Relaxed point defects in K8Bi7SbO24 (R3)

Each is one defect in a periodic cell, named by the atoms that it adds and removes. Nearby atoms may have rearranged, and its site needn't be the most stable one. Unless it was free, the lattice is the bulk crystal's, which may come from another functional.

One O vacancy (Bi14K16O47Sb2, charge +1, atomic moments summing to 0.8 μB), loosely relaxed in r2SCAN:
79
Lattice="-5.6564 -9.7973 0 -11.3129 0 0 0 -6.5315 -12.182" pbc="T T T"
K -14.065 -14.629 -11.824
K -5.652 -9.796 -11.774
K -8.514 -14.697 -11.743
K -11.375 -9.795 -11.714
O -6.221 -14.599 -10.421
O -3.98 -6.916 -10.396
O -9.364 -6.803 -10.398
O -11.923 -14.564 -10.308
O -15.313 -12.88 -10.279
O -9.731 -12.825 -10.328
O -12.337 -11.814 -10.296
O -6.794 -11.726 -10.337
O -3.417 -9.872 -10.34
O -9.11 -9.721 -10.336
O -6.743 -7.921 -10.285
O -12.438 -7.795 -10.183
Bi -11.102 -6.445 -9.393
Bi -14.11 -11.553 -9.171
Bi -8.581 -11.439 -9.225
Bi -5.66 -6.456 -9.201
Sb -11.313 -13.068 -9.091
Bi -2.936 -8.281 -9.067
Bi -5.737 -13.017 -9.027
Bi -8.405 -8.192 -9.014
O -12.951 -12.863 -7.962
O -10.292 -11.751 -8
O -10.232 -7.751 -7.963
O -5.01 -4.809 -8.006
O -7.501 -12.747 -7.918
O -13.599 -9.943 -7.854
O -7.954 -9.882 -7.863
O -7.326 -6.783 -7.878
O -4.483 -11.829 -7.833
O -4.557 -7.681 -7.808
O -11.068 -5.012 -7.848
K -11.259 -9.814 -6.57
K -2.817 -4.979 -6.56
K -8.61 -4.86 -6.567
K -5.629 -9.787 -6.497
K -14.076 -11.464 -5.581
K -8.502 -11.46 -5.611
K -5.713 -6.457 -5.595
K -11.233 -6.544 -5.5
O -11.8 -11.366 -4.316
O -9.597 -9.44 -4.302
O -12.428 -8.538 -4.32
O -8.978 -6.476 -4.274
O -3.383 -6.535 -4.319
O -12.467 -4.568 -4.287
O -6.865 -4.526 -4.303
O -3.922 -3.668 -4.324
O -9.62 -3.592 -4.273
O -6.298 -11.271 -4.172
O -15.362 -9.631 -4.188
O -6.603 -8.496 -4.181
Bi -14.171 -8.219 -3.155
Bi -5.638 -3.256 -3.156
Bi -8.404 -8.155 -3.119
Bi -11.336 -3.2 -3.112
Bi -11.272 -9.775 -2.993
Sb -5.647 -9.789 -2.956
Bi -8.49 -4.863 -2.952
Bi -2.817 -4.926 -2.992
O -4.555 -8.514 -1.873
O -13.563 -6.607 -1.859
O -4.564 -4.579 -1.857
O -5.034 -1.666 -1.857
O -13.026 -9.469 -1.847
O -7.283 -9.472 -1.849
O -10.104 -8.453 -1.833
O -7.909 -6.544 -1.796
O -10.219 -4.485 -1.795
O -1.681 -3.572 -1.816
O -7.303 -3.526 -1.831
O -10.769 -1.56 -1.841
K -11.29 -6.508 -0.495
K -5.632 -6.544 -0.49
K -8.499 -1.628 -0.49
K -2.815 -1.595 -0.508

One Bi vacancy (Bi13K16O48Sb2, charge -5), relaxed in r2SCAN:
79
Lattice="-5.6564 -9.7973 0 -11.3129 0 0 0 -6.5315 -12.182" pbc="T T T"
K -14.33 -14.712 -11.641
K -8.327 -14.535 -11.624
K -5.597 -9.99 -11.577
K -11.354 -9.763 -11.611
O -14.982 -12.407 -10.876
O -5.977 -14.947 -10.804
O -7.195 -11.836 -10.848
O -9.156 -9.793 -10.267
O -3.372 -9.683 -10.344
O -12.459 -7.877 -10.281
O -6.787 -7.912 -10.32
O -9.523 -6.926 -10.326
O -3.915 -6.771 -10.322
O -12.028 -14.554 -10.228
O -9.76 -12.949 -10.242
O -12.213 -11.715 -10.182
Bi -14.163 -11.532 -9.255
Bi -8.403 -11.547 -9.254
Bi -5.684 -6.488 -9.209
Bi -11.338 -6.37 -9.23
Sb -11.288 -13.052 -9.003
Bi -8.532 -8.185 -8.998
Bi -2.827 -8.185 -9.007
O -5.015 -4.876 -7.956
O -12.879 -12.813 -7.907
O -10.185 -11.802 -7.934
O -13.529 -9.865 -7.907
O -7.939 -9.79 -7.86
O -4.659 -7.878 -7.923
O -10.279 -7.8 -7.893
O -1.769 -6.831 -7.872
O -7.37 -6.73 -7.911
O -7.37 -12.461 -7.779
O -15.534 -11.904 -7.823
O -10.999 -5.032 -7.754
K -5.641 -10.123 -6.743
K -11.273 -9.836 -6.678
K -8.728 -4.723 -6.724
K -2.643 -4.741 -6.698
K -14.015 -11.418 -5.715
K -8.554 -11.374 -5.7
K -11.36 -6.615 -5.679
K -5.674 -6.511 -5.744
O -11.815 -11.377 -4.282
O -9.65 -9.446 -4.284
O -12.461 -8.564 -4.286
O -9.076 -6.462 -4.268
O -3.418 -6.513 -4.285
O -6.814 -4.589 -4.286
O -3.855 -3.602 -4.264
O -6.332 -11.301 -4.185
O -15.387 -9.644 -4.222
O -6.641 -8.511 -4.243
O -12.414 -4.623 -4.219
O -9.567 -3.513 -4.23
Bi -14.211 -8.223 -3.142
Bi -8.436 -8.152 -3.139
Bi -5.62 -3.268 -3.131
Bi -11.319 -3.201 -3.087
Sb -5.682 -9.794 -3.015
Bi -8.479 -4.87 -2.962
Bi -2.799 -4.931 -2.953
Bi -11.306 -9.779 -2.942
O -7.334 -9.544 -1.93
O -4.645 -8.475 -1.935
O -10.721 -1.526 -1.875
O -13.098 -9.509 -1.817
O -10.128 -8.418 -1.811
O -13.54 -6.641 -1.846
O -7.837 -6.564 -1.849
O -4.57 -4.606 -1.842
O -10.221 -4.521 -1.783
O -7.314 -3.503 -1.843
O -1.678 -3.533 -1.786
O -5.025 -1.668 -1.816
K -11.364 -6.528 -0.298
K -5.605 -6.527 -0.27
K -8.49 -1.696 -0.331
K -2.815 -1.534 -0.334

One Bi vacancy (Bi13K16O48Sb2, charge -3, atomic moments summing to 1.7 μB), loosely relaxed in r2SCAN:
79
Lattice="-5.6564 -9.7973 0 -11.3129 0 0 0 -6.5315 -12.182" pbc="T T T"
K -11.338 -9.739 -11.667
K -14.319 -14.722 -11.643
K -8.338 -14.558 -11.627
K -5.601 -9.977 -11.593
O -15.057 -12.463 -10.772
O -5.994 -14.88 -10.692
O -7.117 -11.873 -10.743
O -3.349 -9.688 -10.374
O -9.135 -9.785 -10.302
O -12.482 -7.891 -10.286
O -6.792 -7.893 -10.335
O -9.552 -6.947 -10.346
O -3.916 -6.777 -10.321
O -12.022 -14.539 -10.232
O -9.744 -12.936 -10.243
O -12.168 -11.704 -10.21
Bi -14.098 -11.509 -9.319
Bi -8.44 -11.513 -9.258
Bi -5.688 -6.478 -9.217
Bi -11.344 -6.428 -9.229
Sb -11.275 -13.057 -9.011
Bi -8.519 -8.173 -9.019
Bi -2.858 -8.185 -9.015
O -5.026 -4.869 -7.952
O -12.89 -12.771 -7.935
O -10.163 -11.815 -7.919
O -13.662 -9.925 -7.883
O -7.965 -9.791 -7.871
O -4.665 -7.871 -7.929
O -10.259 -7.766 -7.881
O -7.369 -6.735 -7.921
O -7.32 -12.45 -7.804
O -15.553 -11.909 -7.818
O -1.739 -6.902 -7.843
O -11.01 -4.997 -7.779
K -5.664 -10.057 -6.71
K -11.318 -9.821 -6.688
K -2.641 -4.758 -6.707
K -8.689 -4.748 -6.719
K -8.544 -11.375 -5.669
K -5.674 -6.511 -5.723
K -14.028 -11.443 -5.646
K -11.347 -6.599 -5.641
O -11.822 -11.375 -4.274
O -9.652 -9.449 -4.276
O -12.451 -8.555 -4.276
O -9.062 -6.477 -4.264
O -3.409 -6.51 -4.285
O -6.819 -4.584 -4.286
O -3.872 -3.599 -4.266
O -6.309 -11.303 -4.197
O -15.374 -9.623 -4.222
O -6.648 -8.517 -4.238
O -12.431 -4.607 -4.236
O -9.573 -3.543 -4.244
Bi -14.202 -8.211 -3.136
Bi -8.432 -8.161 -3.128
Bi -5.628 -3.269 -3.128
Bi -11.319 -3.206 -3.099
Sb -5.671 -9.795 -3.015
Bi -8.481 -4.881 -2.965
Bi -2.806 -4.922 -2.964
Bi -11.304 -9.779 -2.942
O -7.321 -9.534 -1.92
O -4.626 -8.484 -1.927
O -10.721 -1.542 -1.886
O -13.083 -9.491 -1.816
O -10.122 -8.437 -1.806
O -13.555 -6.622 -1.841
O -7.849 -6.565 -1.839
O -4.57 -4.599 -1.845
O -10.224 -4.529 -1.801
O -7.318 -3.52 -1.842
O -1.679 -3.532 -1.804
O -5.042 -1.671 -1.817
K -8.483 -1.68 -0.368
K -2.82 -1.539 -0.369
K -11.349 -6.534 -0.327
K -5.602 -6.536 -0.304

One Bi vacancy (Bi13K16O48Sb2, charge -1, atomic moments summing to 3.2 μB), loosely relaxed in r2SCAN:
79
Lattice="-5.6564 -9.7973 0 -11.3129 0 0 0 -6.5315 -12.182" pbc="T T T"
K -14.143 -14.909 -11.671
K -8.469 -14.756 -11.719
K -11.366 -9.652 -11.671
K -5.699 -9.593 -11.599
O -9.778 -7.06 -10.512
O -3.948 -6.976 -10.501
O -6.228 -14.632 -10.369
O -6.693 -11.773 -10.351
O -9.083 -9.889 -10.409
O -1.394 -7.739 -10.414
O -7.002 -7.646 -10.442
O -15.201 -12.827 -10.333
O -12.25 -11.771 -10.291
O -3.409 -9.783 -10.348
O -12.113 -14.294 -10.232
O -9.677 -12.954 -10.201
Bi -11.351 -6.566 -9.257
Bi -8.472 -11.505 -9.224
Bi -14.085 -11.417 -9.218
Bi -8.456 -8.2 -9.159
Bi -5.598 -13.085 -9.05
Sb -11.295 -12.999 -8.987
Bi -2.965 -8.113 -8.978
O -7.924 -9.905 -7.962
O -10.201 -7.894 -7.998
O -10.641 -4.985 -7.96
O -7.369 -12.799 -7.914
O -12.922 -12.622 -7.898
O -10.183 -11.767 -7.914
O -4.458 -11.729 -7.9
O -13.539 -9.82 -7.929
O -1.602 -6.85 -7.891
O -4.429 -7.682 -7.677
O -5.197 -4.661 -7.721
O -7.535 -7.068 -7.604
K -11.3 -9.799 -6.595
K -5.682 -9.704 -6.618
K -2.864 -5.007 -6.583
K -8.384 -4.799 -6.613
K -8.466 -11.451 -5.679
K -14.129 -11.371 -5.662
K -11.243 -6.544 -5.68
K -5.676 -6.521 -5.724
O -11.868 -11.387 -4.292
O -9.631 -9.487 -4.3
O -12.447 -8.494 -4.282
O -9.007 -6.495 -4.284
O -12.437 -4.614 -4.27
O -6.777 -4.606 -4.268
O -9.537 -3.582 -4.283
O -3.868 -3.603 -4.261
O -6.263 -11.309 -4.229
O -15.377 -9.596 -4.203
O -6.638 -8.526 -4.221
O -3.443 -6.502 -4.25
Bi -14.209 -8.2 -3.119
Bi -8.429 -8.189 -3.143
Bi -5.619 -3.257 -3.128
Bi -11.283 -3.226 -3.148
Bi -11.316 -9.773 -2.992
Sb -5.671 -9.809 -3
Bi -8.45 -4.904 -2.968
Bi -2.793 -4.923 -2.954
O -7.332 -9.558 -1.91
O -4.624 -8.518 -1.887
O -10.135 -8.437 -1.851
O -10.748 -1.572 -1.897
O -13.079 -9.493 -1.845
O -13.597 -6.621 -1.793
O -7.868 -6.596 -1.824
O -10.181 -4.512 -1.819
O -4.508 -4.507 -1.79
O -7.277 -3.579 -1.817
O -1.602 -3.594 -1.811
O -5.077 -1.642 -1.837
K -8.537 -1.706 -0.511
K -2.841 -1.696 -0.509
K -11.296 -6.485 -0.428
K -5.582 -6.498 -0.433

One Bi vacancy (Bi13K16O48Sb2, charge -2, atomic moments summing to 2.4 μB), loosely relaxed in r2SCAN:
79
Lattice="-5.6564 -9.7973 0 -11.3129 0 0 0 -6.5315 -12.182" pbc="T T T"
K -8.527 -14.743 -11.663
K -11.401 -9.67 -11.656
K -5.682 -9.593 -11.582
K -13.958 -14.907 -11.542
O -7.02 -7.728 -10.452
O -9.782 -6.991 -10.522
O -3.922 -6.99 -10.473
O -6.271 -14.598 -10.354
O -15.217 -12.815 -10.355
O -6.71 -11.738 -10.361
O -9.132 -9.873 -10.427
O -3.388 -9.767 -10.354
O -1.377 -7.738 -10.386
O -12.24 -11.747 -10.284
O -9.678 -12.905 -10.24
O -11.919 -14.47 -10.125
Bi -11.35 -6.521 -9.257
Bi -8.513 -11.494 -9.242
Bi -14.06 -11.408 -9.245
Bi -8.478 -8.206 -9.188
Bi -5.608 -13.035 -9.056
Sb -11.314 -13.043 -8.98
Bi -2.934 -8.129 -8.935
O -10.214 -11.736 -7.95
O -7.967 -9.906 -7.969
O -13.443 -9.83 -7.955
O -10.192 -7.847 -8
O -10.614 -4.935 -7.977
O -7.379 -12.783 -7.919
O -12.979 -12.623 -7.915
O -4.472 -11.663 -7.936
O -1.576 -6.811 -7.87
O -5.29 -4.681 -7.758
O -4.351 -7.795 -7.595
O -7.522 -7.124 -7.59
K -2.978 -4.999 -6.678
K -8.311 -4.827 -6.661
K -11.246 -9.777 -6.598
K -5.738 -9.706 -6.628
K -5.64 -6.506 -5.798
K -8.479 -11.487 -5.715
K -14.137 -11.36 -5.717
K -11.26 -6.496 -5.701
O -11.886 -11.387 -4.285
O -9.604 -9.517 -4.278
O -12.423 -8.487 -4.267
O -9.029 -6.514 -4.277
O -12.464 -4.591 -4.291
O -6.793 -4.633 -4.264
O -9.558 -3.586 -4.296
O -3.895 -3.612 -4.27
O -6.276 -11.292 -4.23
O -15.358 -9.609 -4.188
O -6.62 -8.501 -4.2
O -3.437 -6.515 -4.249
Bi -11.306 -3.222 -3.159
Bi -14.191 -8.205 -3.108
Bi -8.422 -8.189 -3.128
Bi -5.642 -3.27 -3.134
Bi -11.305 -9.783 -2.985
Sb -5.658 -9.804 -2.995
Bi -8.475 -4.908 -2.978
Bi -2.809 -4.923 -2.968
O -7.315 -9.551 -1.899
O -4.602 -8.527 -1.876
O -10.751 -1.581 -1.903
O -13.061 -9.493 -1.829
O -10.128 -8.448 -1.839
O -13.57 -6.61 -1.805
O -7.88 -6.587 -1.817
O -10.22 -4.532 -1.841
O -4.538 -4.541 -1.811
O -7.315 -3.559 -1.836
O -1.638 -3.571 -1.833
O -5.064 -1.663 -1.845
K -8.553 -1.692 -0.484
K -2.837 -1.674 -0.475
K -11.292 -6.504 -0.357
K -5.58 -6.533 -0.408

One Sb vacancy (Bi14K16O48Sb, charge -3, atomic moments summing to 1.7 μB), loosely relaxed in r2SCAN:
79
Lattice="-5.6564 -9.7973 0 -11.3129 0 0 0 -6.5315 -12.182" pbc="T T T"
K -8.521 -14.771 -11.707
K -14.166 -14.636 -11.704
K -11.245 -9.798 -11.707
K -5.66 -9.778 -11.685
O -11.9 -14.933 -10.701
O -9.359 -12.637 -10.732
O -12.627 -11.624 -10.704
O -6.239 -14.626 -10.323
O -15.273 -12.793 -10.32
O -9.083 -9.766 -10.333
O -12.494 -7.872 -10.339
O -9.562 -6.874 -10.33
O -3.925 -6.847 -10.328
O -6.591 -11.652 -10.214
O -3.546 -9.697 -10.247
O -6.806 -8.022 -10.224
Bi -8.525 -11.581 -9.288
Bi -13.984 -11.398 -9.285
Bi -5.761 -6.408 -9.261
Bi -11.319 -6.529 -9.219
Bi -5.554 -13.041 -8.989
Bi -8.52 -8.256 -8.998
Bi -2.897 -8.097 -9.005
O -8.069 -9.987 -7.85
O -13.582 -9.717 -7.866
O -10.339 -7.932 -7.929
O -4.623 -7.665 -7.857
O -1.71 -6.683 -7.93
O -10.594 -4.983 -7.919
O -7.264 -12.753 -7.845
O -9.931 -12.06 -7.751
O -15.601 -11.778 -7.844
O -7.421 -6.934 -7.834
O -12.881 -12.373 -7.735
O -5.487 -4.965 -7.737
K -11.278 -10.098 -6.724
K -5.673 -9.809 -6.731
K -3.113 -4.77 -6.73
K -8.234 -4.729 -6.719
K -11.318 -6.532 -5.717
K -8.391 -11.47 -5.624
K -14.157 -11.315 -5.623
K -5.725 -6.607 -5.631
O -9.647 -9.54 -4.28
O -12.451 -8.511 -4.293
O -9.04 -6.519 -4.286
O -3.439 -6.465 -4.269
O -12.459 -4.56 -4.29
O -9.533 -3.575 -4.277
O -11.918 -11.402 -4.246
O -6.207 -11.289 -4.234
O -15.402 -9.519 -4.23
O -6.68 -8.57 -4.23
O -6.788 -4.636 -4.235
O -3.906 -3.568 -4.235
Bi -14.201 -8.162 -3.134
Bi -8.458 -8.212 -3.138
Bi -5.655 -3.268 -3.094
Bi -11.282 -3.211 -3.142
Bi -11.338 -9.782 -2.976
Sb -5.658 -9.793 -2.991
Bi -8.486 -4.926 -2.969
Bi -2.798 -4.884 -2.965
O -7.323 -9.574 -1.904
O -13.118 -9.49 -1.857
O -4.636 -8.463 -1.901
O -7.855 -6.614 -1.851
O -10.244 -4.568 -1.85
O -1.654 -3.486 -1.855
O -10.674 -1.549 -1.906
O -10.154 -8.44 -1.849
O -13.544 -6.583 -1.84
O -4.547 -4.569 -1.799
O -7.343 -3.564 -1.807
O -5.078 -1.652 -1.808
K -5.687 -6.512 -0.337
K -2.827 -1.661 -0.35
K -8.465 -1.613 -0.345
K -11.3 -6.533 -0.188

One Sb vacancy (Bi14K16O48Sb, charge -1, atomic moments summing to 3.2 μB), loosely relaxed in r2SCAN:
79
Lattice="-5.6564 -9.7973 0 -11.3129 0 0 0 -6.5315 -12.182" pbc="T T T"
K -8.476 -14.771 -11.743
K -14.197 -14.594 -11.737
K -5.691 -9.78 -11.681
K -11.3 -9.883 -11.634
O -9.488 -12.624 -10.655
O -11.845 -14.824 -10.644
O -12.563 -11.917 -10.643
O -15.38 -12.718 -10.419
O -3.456 -9.693 -10.359
O -12.466 -7.841 -10.372
O -6.27 -14.609 -10.32
O -6.769 -11.722 -10.281
O -9.029 -9.746 -10.296
O -6.8 -7.844 -10.291
O -9.548 -6.818 -10.326
O -3.915 -6.829 -10.318
Bi -14.014 -11.44 -9.376
Bi -11.321 -6.498 -9.212
Bi -5.65 -6.463 -9.164
Bi -8.513 -11.478 -9.128
Bi -5.589 -13.026 -9.015
Bi -8.501 -8.149 -9.004
Bi -2.822 -8.146 -9.039
O -13.455 -9.823 -7.996
O -10.032 -12.14 -7.936
O -4.312 -11.723 -7.931
O -10.283 -7.848 -7.906
O -4.554 -7.792 -7.862
O -1.7 -6.742 -7.926
O -10.671 -4.941 -7.902
O -13.198 -12.667 -7.812
O -7.235 -12.646 -7.796
O -8.045 -9.832 -7.791
O -7.327 -6.831 -7.848
O -5.253 -4.889 -7.846
K -11.185 -10.074 -6.719
K -5.67 -9.845 -6.605
K -2.929 -4.784 -6.641
K -8.447 -4.892 -6.508
K -11.371 -6.575 -5.655
K -8.443 -11.469 -5.587
K -14.124 -11.316 -5.636
K -5.646 -6.558 -5.615
O -11.874 -11.431 -4.27
O -9.648 -9.507 -4.29
O -12.465 -8.581 -4.315
O -3.375 -6.49 -4.297
O -12.441 -4.548 -4.272
O -3.911 -3.617 -4.25
O -6.258 -11.272 -4.201
O -15.413 -9.543 -4.224
O -6.675 -8.515 -4.212
O -9.088 -6.49 -4.243
O -6.804 -4.657 -4.21
O -9.539 -3.538 -4.236
Bi -14.193 -8.192 -3.143
Bi -8.468 -8.186 -3.132
Bi -5.645 -3.29 -3.091
Bi -11.297 -3.184 -3.113
Bi -11.33 -9.812 -2.986
Sb -5.674 -9.772 -2.978
Bi -2.791 -4.904 -2.966
Bi -8.499 -4.896 -2.931
O -7.326 -9.516 -1.887
O -4.613 -8.466 -1.896
O -13.548 -6.608 -1.853
O -10.729 -1.528 -1.872
O -13.091 -9.486 -1.838
O -10.152 -8.484 -1.837
O -7.937 -6.593 -1.794
O -4.535 -4.584 -1.8
O -10.228 -4.499 -1.794
O -7.321 -3.564 -1.782
O -1.653 -3.528 -1.823
O -5.073 -1.671 -1.81
K -11.309 -6.527 -0.425
K -5.698 -6.522 -0.423
K -8.53 -1.628 -0.402
K -2.811 -1.629 -0.428

One Sb vacancy (Bi14K16O48Sb, charge -2, atomic moments summing to 2.4 μB), loosely relaxed in r2SCAN:
79
Lattice="-5.6564 -9.7973 0 -11.3129 0 0 0 -6.5315 -12.182" pbc="T T T"
K -14.28 -14.678 -11.753
K -8.449 -14.826 -11.711
K -11.269 -9.753 -11.703
K -5.671 -9.722 -11.683
O -9.384 -12.746 -10.669
O -11.975 -14.947 -10.636
O -12.474 -11.652 -10.559
O -6.177 -14.609 -10.362
O -15.243 -12.763 -10.355
O -9.01 -9.778 -10.407
O -12.515 -7.805 -10.382
O -6.567 -11.647 -10.254
O -3.501 -9.681 -10.303
O -6.815 -7.878 -10.257
O -9.563 -6.897 -10.335
O -3.977 -6.829 -10.27
Bi -8.494 -11.594 -9.343
Bi -13.971 -11.376 -9.311
Bi -11.319 -6.508 -9.225
Bi -5.726 -6.499 -9.072
Bi -5.529 -13.036 -9.019
Bi -8.542 -8.278 -9.017
Bi -2.861 -8.114 -9.017
O -10.349 -7.931 -7.951
O -7.269 -12.765 -7.904
O -15.601 -11.734 -7.888
O -8.121 -10.03 -7.878
O -13.501 -9.744 -7.92
O -1.706 -6.678 -7.941
O -10.574 -4.969 -7.937
O -9.948 -11.959 -7.784
O -4.555 -7.817 -7.804
O -7.411 -7.087 -7.753
O -5.505 -4.96 -7.815
O -13.01 -12.465 -7.714
K -11.277 -10.038 -6.654
K -5.745 -9.843 -6.683
K -8.245 -4.851 -6.663
K -3.139 -4.769 -6.748
K -11.344 -6.511 -5.709
K -8.384 -11.489 -5.61
K -14.182 -11.305 -5.616
K -5.681 -6.604 -5.605
O -9.646 -9.544 -4.276
O -12.452 -8.507 -4.288
O -9.05 -6.522 -4.289
O -3.418 -6.449 -4.271
O -12.468 -4.532 -4.296
O -9.538 -3.58 -4.281
O -11.934 -11.392 -4.238
O -6.198 -11.28 -4.233
O -15.397 -9.5 -4.218
O -6.683 -8.56 -4.222
O -6.787 -4.641 -4.226
O -3.918 -3.564 -4.239
Bi -8.465 -8.209 -3.137
Bi -14.196 -8.141 -3.127
Bi -5.662 -3.26 -3.093
Bi -11.281 -3.203 -3.142
Bi -11.339 -9.773 -2.971
Sb -5.657 -9.782 -2.984
Bi -8.494 -4.929 -2.97
Bi -2.796 -4.867 -2.963
O -7.323 -9.565 -1.901
O -4.631 -8.453 -1.892
O -10.676 -1.543 -1.905
O -13.106 -9.453 -1.833
O -10.153 -8.445 -1.835
O -13.555 -6.564 -1.822
O -7.875 -6.615 -1.844
O -10.242 -4.552 -1.844
O -4.534 -4.533 -1.79
O -7.342 -3.578 -1.804
O -1.646 -3.484 -1.843
O -5.106 -1.642 -1.799
K -5.694 -6.462 -0.381
K -8.471 -1.624 -0.399
K -2.853 -1.648 -0.388
K -11.293 -6.497 -0.235

One interstitial O atom (Bi14K16O49Sb2, charge -2), loosely relaxed in r2SCAN:
81
Lattice="-5.6564 -9.7973 0 -11.3129 0 0 0 -6.5315 -12.182" pbc="T T T"
O -7.369 -11.342 -11.878
K -5.429 -9.725 -11.792
K -14.226 -14.65 -11.727
K -8.396 -14.563 -11.674
K -11.442 -9.838 -11.732
O -7.253 -11.974 -10.61
O -15.304 -12.57 -10.467
O -6.107 -14.664 -10.435
O -3.235 -9.698 -10.425
O -12.41 -7.813 -10.38
O -3.916 -6.83 -10.374
O -12.063 -14.68 -10.257
O -12.325 -11.867 -10.308
O -6.782 -8.028 -10.265
O -9.456 -6.832 -10.299
O -9.873 -12.979 -10.219
O -9.327 -9.711 -10.219
Bi -14.085 -11.402 -9.235
Bi -5.663 -6.57 -9.205
Bi -11.251 -6.476 -9.223
Bi -5.65 -12.991 -9.056
Bi -8.794 -11.467 -9.128
Bi -2.76 -8.131 -9.073
Sb -11.45 -13.179 -9.044
Bi -8.5 -8.193 -8.974
O -13.092 -12.874 -7.995
O -7.506 -12.669 -7.95
O -10.466 -11.866 -7.886
O -4.404 -11.602 -7.91
O -13.435 -9.813 -7.946
O -4.506 -7.831 -7.91
O -1.648 -6.762 -7.935
O -10.731 -4.885 -7.906
O -5.154 -4.911 -7.94
O -8.098 -9.875 -7.786
O -10.214 -7.731 -7.837
O -7.265 -6.918 -7.826
K -5.722 -9.773 -6.568
K -8.499 -4.969 -6.553
K -2.866 -4.888 -6.622
K -11.224 -9.754 -6.543
K -14.069 -11.449 -5.688
K -8.495 -11.489 -5.607
K -11.346 -6.495 -5.632
K -5.59 -6.511 -5.649
O -3.923 -3.699 -4.362
O -11.79 -11.368 -4.345
O -9.562 -9.503 -4.279
O -12.356 -8.524 -4.267
O -3.327 -6.557 -4.312
O -9.075 -6.493 -4.271
O -6.833 -4.642 -4.321
O -12.474 -4.537 -4.307
O -9.6 -3.585 -4.301
O -6.276 -11.26 -4.211
O -15.321 -9.622 -4.223
O -6.567 -8.491 -4.218
Bi -5.644 -3.287 -3.217
Bi -14.12 -8.237 -3.136
Bi -8.389 -8.166 -3.144
Bi -11.318 -3.193 -3.137
Bi -11.241 -9.813 -2.962
Sb -5.608 -9.788 -3
Bi -8.498 -4.879 -2.969
Bi -2.809 -4.93 -2.997
O -7.36 -3.401 -1.987
O -7.219 -9.468 -1.882
O -4.525 -8.527 -1.899
O -4.582 -4.61 -1.899
O -1.7 -3.519 -1.853
O -4.971 -1.725 -1.893
O -10.711 -1.555 -1.885
O -13.013 -9.515 -1.812
O -10.05 -8.52 -1.793
O -13.543 -6.61 -1.835
O -7.882 -6.566 -1.839
O -10.252 -4.52 -1.824
K -5.588 -6.593 -0.526
K -2.753 -1.486 -0.486
K -11.27 -6.587 -0.444
K -8.503 -1.754 -0.356

One interstitial O atom (Bi14K16O49Sb2, charge -1, atomic moments summing to 0.8 μB), loosely relaxed in r2SCAN:
81
Lattice="-5.6564 -9.7973 0 -11.3129 0 0 0 -6.5315 -12.182" pbc="T T T"
O -7.339 -11.372 -11.847
K -5.438 -9.706 -11.795
K -14.218 -14.656 -11.724
K -8.408 -14.564 -11.676
K -11.429 -9.833 -11.732
O -7.247 -12.019 -10.592
O -15.321 -12.577 -10.465
O -6.114 -14.655 -10.429
O -3.249 -9.698 -10.421
O -12.418 -7.812 -10.38
O -3.919 -6.828 -10.376
O -12.049 -14.666 -10.265
O -12.333 -11.855 -10.305
O -6.787 -8.008 -10.275
O -9.472 -6.839 -10.306
O -9.868 -12.949 -10.221
O -9.302 -9.72 -10.228
Bi -14.094 -11.397 -9.236
Bi -5.665 -6.558 -9.21
Bi -11.258 -6.481 -9.223
Bi -5.642 -13.003 -9.06
Bi -8.784 -11.461 -9.125
Bi -2.77 -8.128 -9.073
Sb -11.448 -13.166 -9.044
Bi -8.495 -8.189 -8.981
O -13.094 -12.86 -7.997
O -7.486 -12.684 -7.967
O -10.45 -11.862 -7.881
O -4.431 -11.611 -7.92
O -13.46 -9.812 -7.94
O -4.511 -7.818 -7.912
O -1.649 -6.764 -7.935
O -10.724 -4.885 -7.909
O -5.158 -4.902 -7.943
O -8.087 -9.877 -7.794
O -10.214 -7.735 -7.845
O -7.268 -6.912 -7.834
K -5.714 -9.761 -6.572
K -8.49 -4.966 -6.557
K -2.874 -4.888 -6.621
K -11.237 -9.753 -6.543
K -14.083 -11.45 -5.687
K -8.483 -11.487 -5.606
K -11.342 -6.493 -5.635
K -5.597 -6.515 -5.649
O -11.81 -11.367 -4.326
O -9.566 -9.507 -4.275
O -12.358 -8.518 -4.262
O -3.334 -6.55 -4.304
O -9.065 -6.503 -4.274
O -6.829 -4.632 -4.318
O -12.474 -4.542 -4.304
O -3.921 -3.686 -4.347
O -9.597 -3.594 -4.3
O -6.26 -11.275 -4.216
O -15.319 -9.611 -4.225
O -6.58 -8.502 -4.221
Bi -5.646 -3.282 -3.204
Bi -14.123 -8.233 -3.133
Bi -8.39 -8.172 -3.145
Bi -11.315 -3.205 -3.136
Bi -11.246 -9.808 -2.962
Sb -5.609 -9.794 -3.004
Bi -8.491 -4.888 -2.978
Bi -2.806 -4.928 -2.995
O -7.354 -3.43 -1.966
O -7.227 -9.471 -1.888
O -4.521 -8.54 -1.898
O -7.864 -6.57 -1.854
O -4.574 -4.601 -1.893
O -4.976 -1.714 -1.888
O -10.717 -1.568 -1.888
O -13.01 -9.508 -1.812
O -10.053 -8.509 -1.801
O -13.553 -6.607 -1.832
O -10.241 -4.533 -1.832
O -1.69 -3.531 -1.848
K -5.576 -6.601 -0.534
K -2.749 -1.497 -0.482
K -11.281 -6.581 -0.437
K -8.504 -1.744 -0.366
